Relaxed structures from a DFT study of SiCl2I2 adsorbed on Si-terminated CoSi2(111)

They can include metastable forms and reference structures, such as a clean host or a free molecule. Learned potentials proposed many of the starting structures, and made any amorphous part.

A slab (Cl2Co36I2Si73), relaxed in rev-vdW-DF2 with the first 54 atoms held:
113
Lattice="11.3475 0 0 -5.6737 9.8272 0 0 0 30" pbc="T T F"
Si 0 2.184 6
Si 3.783 2.184 6
Si 7.565 2.184 6
Si -1.891 5.46 6
Si 1.891 5.46 6
Si 5.674 5.46 6
Si -3.782 8.735 6
Si 0 8.735 6
Si 3.783 8.735 6
Co 1.891 1.092 6.772
Co 5.674 1.092 6.772
Co 9.456 1.092 6.772
Co 0 4.368 6.772
Co 3.783 4.368 6.772
Co 7.565 4.368 6.772
Co -1.891 7.643 6.772
Co 1.891 7.643 6.772
Co 5.674 7.643 6.772
Si 0 0 7.544
Si 3.783 0 7.544
Si 7.565 0 7.544
Si -1.891 3.276 7.544
Si 1.891 3.276 7.544
Si 5.674 3.276 7.544
Si -3.783 6.552 7.544
Si 0 6.552 7.544
Si 3.783 6.552 7.544
Si 1.891 1.092 9.088
Si 5.674 1.092 9.088
Si 9.456 1.092 9.088
Si 0 4.368 9.088
Si 3.783 4.368 9.088
Si 7.565 4.368 9.088
Si -1.891 7.643 9.088
Si 1.891 7.643 9.088
Si 5.674 7.643 9.088
Co 0 0 9.861
Co 3.783 0 9.861
Co 7.565 0 9.861
Co -1.891 3.276 9.861
Co 1.891 3.276 9.861
Co 5.674 3.276 9.861
Co -3.783 6.552 9.861
Co 0 6.552 9.861
Co 3.783 6.552 9.861
Si 0 2.184 10.633
Si 3.783 2.184 10.633
Si 7.565 2.184 10.633
Si -1.891 5.46 10.633
Si 1.891 5.46 10.633
Si 5.674 5.46 10.633
Si -3.782 8.735 10.633
Si 0 8.735 10.633
Si 3.783 8.735 10.633
Si -1.855 3.254 12.193
Si 1.928 3.255 12.193
Si 5.71 3.254 12.193
Si -3.746 6.531 12.194
Si 0.037 6.532 12.193
Si 3.818 6.532 12.193
Si -5.638 9.806 12.193
Si -1.855 9.806 12.193
Si 1.928 9.804 12.193
Co 0.034 2.164 12.937
Co 3.815 2.163 12.937
Co 7.598 2.162 12.936
Co -1.857 5.441 12.937
Co 1.924 5.442 12.937
Co 5.706 5.441 12.937
Co -3.749 8.717 12.937
Co 0.033 8.717 12.94
Co 3.816 8.716 12.939
Si 1.919 1.076 13.715
Si 5.701 1.077 13.716
Si 9.484 1.077 13.714
Si 0.028 4.351 13.709
Si 3.81 4.351 13.709
Si 7.593 4.351 13.706
Si -1.864 7.628 13.713
Si 1.919 7.628 13.716
Si 5.702 7.628 13.713
Si 0.031 2.166 15.255
Si 3.81 2.166 15.256
Si 7.595 2.165 15.255
Si -1.86 5.444 15.258
Si 1.92 5.446 15.254
Si 5.702 5.444 15.258
Si -3.753 8.719 15.256
Si 0.029 8.72 15.258
Si 3.812 8.719 15.257
Co 1.919 1.075 16.019
Co 5.7 1.077 16.02
Co 9.485 1.076 16.018
Co 0.03 4.352 16.008
Co 3.807 4.352 16.007
Co 7.593 4.351 16.002
Co -1.864 7.629 16.015
Co 1.919 7.63 16.02
Co 5.702 7.629 16.016
Si -1.87 3.265 16.689
Si 1.913 3.263 16.696
Si 5.697 3.266 16.689
Si -3.76 6.537 16.695
Si 0.022 6.539 16.696
Si 3.805 6.539 16.697
Si -5.651 9.815 16.702
Si -1.87 9.815 16.702
Si 1.914 9.817 16.7
Cl 7.651 2.174 19.933
I 5.54 5.175 20.005
I -1.786 5.307 20.014
Si 7.588 4.059 20.744
Cl 7.588 3.884 22.785

A slab (Cl2Co36I2Si73), relaxed in rev-vdW-DF2 with the first 54 atoms held:
113
Lattice="11.3475 0 0 -5.6737 9.8272 0 0 0 30" pbc="T T F"
Si 0 2.184 6
Si 3.783 2.184 6
Si 7.565 2.184 6
Si -1.891 5.46 6
Si 1.891 5.46 6
Si 5.674 5.46 6
Si -3.782 8.735 6
Si 0 8.735 6
Si 3.783 8.735 6
Co 1.891 1.092 6.772
Co 5.674 1.092 6.772
Co 9.456 1.092 6.772
Co 0 4.368 6.772
Co 3.783 4.368 6.772
Co 7.565 4.368 6.772
Co -1.891 7.643 6.772
Co 1.891 7.643 6.772
Co 5.674 7.643 6.772
Si 0 0 7.544
Si 3.783 0 7.544
Si 7.565 0 7.544
Si -1.891 3.276 7.544
Si 1.891 3.276 7.544
Si 5.674 3.276 7.544
Si -3.783 6.552 7.544
Si 0 6.552 7.544
Si 3.783 6.552 7.544
Si 1.891 1.092 9.088
Si 5.674 1.092 9.088
Si 9.456 1.092 9.088
Si 0 4.368 9.088
Si 3.783 4.368 9.088
Si 7.565 4.368 9.088
Si -1.891 7.643 9.088
Si 1.891 7.643 9.088
Si 5.674 7.643 9.088
Co 0 0 9.861
Co 3.783 0 9.861
Co 7.565 0 9.861
Co -1.891 3.276 9.861
Co 1.891 3.276 9.861
Co 5.674 3.276 9.861
Co -3.783 6.552 9.861
Co 0 6.552 9.861
Co 3.783 6.552 9.861
Si 0 2.184 10.633
Si 3.783 2.184 10.633
Si 7.565 2.184 10.633
Si -1.891 5.46 10.633
Si 1.891 5.46 10.633
Si 5.674 5.46 10.633
Si -3.782 8.735 10.633
Si 0 8.735 10.633
Si 3.783 8.735 10.633
Si -1.855 3.253 12.193
Si 1.928 3.255 12.193
Si 5.711 3.256 12.193
Si -3.747 6.531 12.193
Si 0.036 6.531 12.194
Si 3.819 6.534 12.193
Si -5.636 9.804 12.193
Si -1.855 9.806 12.194
Si 1.928 9.805 12.194
Co 0.034 2.161 12.935
Co 3.817 2.165 12.937
Co 7.598 2.163 12.937
Co -1.86 5.44 12.937
Co 1.925 5.443 12.937
Co 5.705 5.443 12.937
Co -3.748 8.715 12.939
Co 0.032 8.717 12.938
Co 3.817 8.719 12.939
Si 1.921 1.076 13.713
Si 5.702 1.076 13.715
Si 9.484 1.077 13.717
Si 0.028 4.351 13.704
Si 3.81 4.352 13.712
Si 7.592 4.351 13.707
Si -1.862 7.627 13.716
Si 1.919 7.629 13.712
Si 5.702 7.628 13.717
Si 0.033 2.163 15.254
Si 3.814 2.166 15.256
Si 7.592 2.166 15.256
Si -1.864 5.443 15.257
Si 1.923 5.446 15.257
Si 5.701 5.446 15.255
Si -3.751 8.717 15.258
Si 0.031 8.719 15.257
Si 3.814 8.722 15.258
Co 1.922 1.074 16.015
Co 5.702 1.075 16.02
Co 9.484 1.08 16.023
Co 0.029 4.351 15.998
Co 3.811 4.351 16.013
Co 7.588 4.352 16.004
Co -1.86 7.627 16.02
Co 1.921 7.631 16.013
Co 5.702 7.63 16.021
Si -1.866 3.268 16.686
Si 1.913 3.264 16.688
Si 5.697 3.263 16.697
Si -3.759 6.537 16.698
Si 0.024 6.535 16.693
Si 3.805 6.539 16.698
Si -5.65 9.817 16.702
Si -1.869 9.815 16.703
Si 1.914 9.815 16.702
Cl 0.499 2.228 19.965
I -2.164 4.745 19.984
I 1.745 5.686 20.006
Si 0.063 4.073 20.751
Cl 0.086 3.931 22.794

A slab (Cl2Co36I2Si73), relaxed in rev-vdW-DF2 with the first 54 atoms held:
113
Lattice="11.3475 0 0 -5.6737 9.8272 0 0 0 30" pbc="T T F"
Si 0 2.184 6
Si 3.783 2.184 6
Si 7.565 2.184 6
Si -1.891 5.46 6
Si 1.891 5.46 6
Si 5.674 5.46 6
Si -3.782 8.735 6
Si 0 8.735 6
Si 3.783 8.735 6
Co 1.891 1.092 6.772
Co 5.674 1.092 6.772
Co 9.456 1.092 6.772
Co 0 4.368 6.772
Co 3.783 4.368 6.772
Co 7.565 4.368 6.772
Co -1.891 7.643 6.772
Co 1.891 7.643 6.772
Co 5.674 7.643 6.772
Si 0 0 7.544
Si 3.783 0 7.544
Si 7.565 0 7.544
Si -1.891 3.276 7.544
Si 1.891 3.276 7.544
Si 5.674 3.276 7.544
Si -3.783 6.552 7.544
Si 0 6.552 7.544
Si 3.783 6.552 7.544
Si 1.891 1.092 9.088
Si 5.674 1.092 9.088
Si 9.456 1.092 9.088
Si 0 4.368 9.088
Si 3.783 4.368 9.088
Si 7.565 4.368 9.088
Si -1.891 7.643 9.088
Si 1.891 7.643 9.088
Si 5.674 7.643 9.088
Co 0 0 9.861
Co 3.783 0 9.861
Co 7.565 0 9.861
Co -1.891 3.276 9.861
Co 1.891 3.276 9.861
Co 5.674 3.276 9.861
Co -3.783 6.552 9.861
Co 0 6.552 9.861
Co 3.783 6.552 9.861
Si 0 2.184 10.633
Si 3.783 2.184 10.633
Si 7.565 2.184 10.633
Si -1.891 5.46 10.633
Si 1.891 5.46 10.633
Si 5.674 5.46 10.633
Si -3.782 8.735 10.633
Si 0 8.735 10.633
Si 3.783 8.735 10.633
Si -1.854 3.257 12.193
Si 1.928 3.255 12.192
Si 5.708 3.256 12.193
Si -3.746 6.53 12.194
Si 0.036 6.528 12.193
Si 3.819 6.528 12.193
Si -5.635 9.806 12.193
Si -1.857 9.806 12.193
Si 1.927 9.806 12.194
Co 0.036 2.166 12.936
Co 3.813 2.166 12.937
Co 7.598 2.168 12.936
Co -1.859 5.441 12.94
Co 1.924 5.437 12.937
Co 5.707 5.441 12.939
Co -3.749 8.715 12.94
Co 0.03 8.714 12.935
Co 3.818 8.714 12.937
Si 1.919 1.075 13.716
Si 5.701 1.076 13.704
Si 9.485 1.077 13.701
Si 0.027 4.352 13.716
Si 3.811 4.352 13.717
Si 7.593 4.353 13.718
Si -1.865 7.627 13.719
Si 1.918 7.626 13.704
Si 5.703 7.626 13.718
Si 0.033 2.168 15.253
Si 3.809 2.167 15.255
Si 7.593 2.169 15.257
Si -1.863 5.443 15.259
Si 1.92 5.439 15.255
Si 5.704 5.442 15.258
Si -3.753 8.717 15.259
Si 0.026 8.716 15.255
Si 3.814 8.715 15.258
Co 1.919 1.076 16.021
Co 5.698 1.075 15.998
Co 9.487 1.077 15.994
Co 0.027 4.351 16.021
Co 3.81 4.351 16.022
Co 7.592 4.351 16.024
Co -1.864 7.627 16.025
Co 1.917 7.624 15.999
Co 5.702 7.626 16.023
Si -1.868 3.258 16.695
Si 1.912 3.262 16.704
Si 5.695 3.259 16.696
Si -3.761 6.538 16.706
Si 0.025 6.539 16.7
Si 3.801 6.54 16.697
Si -5.655 9.816 16.695
Si -1.867 9.816 16.7
Si 1.915 9.815 16.675
I 7.558 2.276 19.992
I 3.894 8.622 19.995
Cl 0.227 8.825 19.984
Si 1.874 9.777 20.756
Cl 1.759 9.712 22.8

A slab (Cl2Co36I2Si73), relaxed in rev-vdW-DF2 with the first 54 atoms held:
113
Lattice="11.3475 0 0 -5.6737 9.8272 0 0 0 30" pbc="T T F"
Si 0 2.184 6
Si 3.783 2.184 6
Si 7.565 2.184 6
Si -1.891 5.46 6
Si 1.891 5.46 6
Si 5.674 5.46 6
Si -3.782 8.735 6
Si 0 8.735 6
Si 3.783 8.735 6
Co 1.891 1.092 6.772
Co 5.674 1.092 6.772
Co 9.456 1.092 6.772
Co 0 4.368 6.772
Co 3.783 4.368 6.772
Co 7.565 4.368 6.772
Co -1.891 7.643 6.772
Co 1.891 7.643 6.772
Co 5.674 7.643 6.772
Si 0 0 7.544
Si 3.783 0 7.544
Si 7.565 0 7.544
Si -1.891 3.276 7.544
Si 1.891 3.276 7.544
Si 5.674 3.276 7.544
Si -3.783 6.552 7.544
Si 0 6.552 7.544
Si 3.783 6.552 7.544
Si 1.891 1.092 9.088
Si 5.674 1.092 9.088
Si 9.456 1.092 9.088
Si 0 4.368 9.088
Si 3.783 4.368 9.088
Si 7.565 4.368 9.088
Si -1.891 7.643 9.088
Si 1.891 7.643 9.088
Si 5.674 7.643 9.088
Co 0 0 9.861
Co 3.783 0 9.861
Co 7.565 0 9.861
Co -1.891 3.276 9.861
Co 1.891 3.276 9.861
Co 5.674 3.276 9.861
Co -3.783 6.552 9.861
Co 0 6.552 9.861
Co 3.783 6.552 9.861
Si 0 2.184 10.633
Si 3.783 2.184 10.633
Si 7.565 2.184 10.633
Si -1.891 5.46 10.633
Si 1.891 5.46 10.633
Si 5.674 5.46 10.633
Si -3.782 8.735 10.633
Si 0 8.735 10.633
Si 3.783 8.735 10.633
Si -1.855 3.253 12.193
Si 1.928 3.255 12.193
Si 5.711 3.256 12.193
Si -3.747 6.531 12.193
Si 0.036 6.531 12.194
Si 3.819 6.534 12.193
Si -5.636 9.804 12.193
Si -1.855 9.806 12.194
Si 1.928 9.806 12.194
Co 0.034 2.161 12.935
Co 3.817 2.165 12.937
Co 7.598 2.163 12.937
Co -1.86 5.44 12.937
Co 1.925 5.443 12.937
Co 5.705 5.443 12.937
Co -3.748 8.715 12.939
Co 0.033 8.717 12.938
Co 3.817 8.719 12.94
Si 1.92 1.076 13.713
Si 5.702 1.076 13.715
Si 9.484 1.078 13.717
Si 0.028 4.351 13.704
Si 3.81 4.352 13.712
Si 7.592 4.351 13.707
Si -1.862 7.627 13.716
Si 1.919 7.629 13.713
Si 5.702 7.629 13.717
Si 0.033 2.164 15.254
Si 3.814 2.166 15.256
Si 7.592 2.166 15.256
Si -1.864 5.443 15.257
Si 1.923 5.446 15.258
Si 5.701 5.446 15.255
Si -3.751 8.718 15.258
Si 0.03 8.72 15.257
Si 3.814 8.722 15.258
Co 1.921 1.075 16.015
Co 5.702 1.075 16.02
Co 9.484 1.08 16.023
Co 0.029 4.351 15.999
Co 3.811 4.352 16.012
Co 7.588 4.353 16.005
Co -1.861 7.627 16.02
Co 1.921 7.631 16.013
Co 5.702 7.63 16.021
Si -1.866 3.268 16.686
Si 1.913 3.265 16.688
Si 5.696 3.264 16.697
Si -3.759 6.538 16.698
Si 0.024 6.536 16.693
Si 3.805 6.539 16.698
Si -5.65 9.818 16.702
Si -1.869 9.815 16.703
Si 1.913 9.815 16.703
Cl 0.481 2.221 19.961
I -2.163 4.758 19.983
I 1.754 5.67 20.007
Si 0.06 4.069 20.75
Cl 0.08 3.925 22.792
